Relaxed crystal structures

CrFe2B2 (P4/mbm), relaxed in PBE:
{"group": "P4/mbm", "cell": {"a": 5.618, "c": 2.777}, "sites": [["Cr", "2a", 0, 0, 0], ["Fe", "4h", 0.1744, 0.6744, 0.5], ["B", "4g", 0.383, 0.883, 0]]}

CrFeB2 (I41md), relaxed in PBE:
{"group": "I4_1md", "cell": {"a": 2.929, "c": 15.352}, "sites": [["Fe", "4a", 0, 0, 0.0725], ["Cr", "4a", 0, 0, 0.6807], ["B", "4a", 0, 0, 0.2177], ["B", "4a", 0, 0, 0.5357]]}
